Relaxed surfaces of HfTi2C3 (Immm)

Miller indices refer to the conventional cell with roughly a = 3.2 Å, b = 4.5 Å, c = 9.4 Å. A slab's termination, or an adsorbate's site, needn't be the most stable one. Unless it was free, the lattice is the bulk crystal's, which may come from another functional.

A (010) slab (15 C, 5 Hf and 10 Ti atoms), relaxed in r2SCAN:
30
Lattice="3.1416 0 0 0 9.4111 0 0 0 23.9026" pbc="T T F"
Hf 0 0 7.517
C 1.571 1.643 7.5
C 1.571 4.706 7.487
C 1.571 7.768 7.5
Ti 0 3.156 7.621
Ti 0 6.256 7.621
C 0 0 9.691
Ti 1.571 1.565 9.735
C 0 3.077 9.725
C 0 6.334 9.725
Ti 1.571 7.846 9.735
Hf 1.571 4.706 9.753
Hf 0 0 11.951
C 1.571 1.625 11.951
Ti 0 3.126 11.951
C 1.571 4.706 11.951
Ti 0 6.285 11.951
C 1.571 7.786 11.951
Hf 1.571 4.706 14.149
C 0 0 14.211
Ti 1.571 1.565 14.168
C 0 3.077 14.178
C 0 6.334 14.178
Ti 1.571 7.846 14.168
Ti 0 3.156 16.281
Ti 0 6.256 16.281
Hf 0 0 16.386
C 1.571 1.643 16.403
C 1.571 4.706 16.415
C 1.571 7.768 16.403

A (103) slab (15 C, 5 Hf and 10 Ti atoms), relaxed in r2SCAN:
30
Lattice="4.4513 0 0 -2.2257 6.6595 0 0 0 23.9632" pbc="T T F"
C 0 2.221 7.531
Hf 2.226 2.219 7.543
C 0 6.594 7.506
C 2.226 4.479 7.572
Ti 0 4.447 7.664
Ti 2.226 6.61 7.667
C 0 4.386 9.721
Hf 2.226 0 9.787
Ti 0 2.214 9.768
C 2.226 2.251 9.767
Ti 2.226 4.414 9.777
C 2.226 6.651 9.752
C 0 2.163 11.934
C 2.226 0.031 12.029
Ti 2.226 2.204 11.963
Hf 0 4.427 11.982
C 2.226 4.427 11.982
Ti 2.226 6.65 12
Hf 0 2.194 14.176
C 2.226 2.202 14.211
Ti 2.226 4.44 14.186
C 0 4.468 14.242
Ti 0 6.639 14.195
C 2.226 6.602 14.197
Ti 2.226 2.243 16.296
Ti 0 4.406 16.299
C 2.226 4.375 16.391
C 0 6.632 16.433
Hf 2.226 6.634 16.42
C 0 2.26 16.457
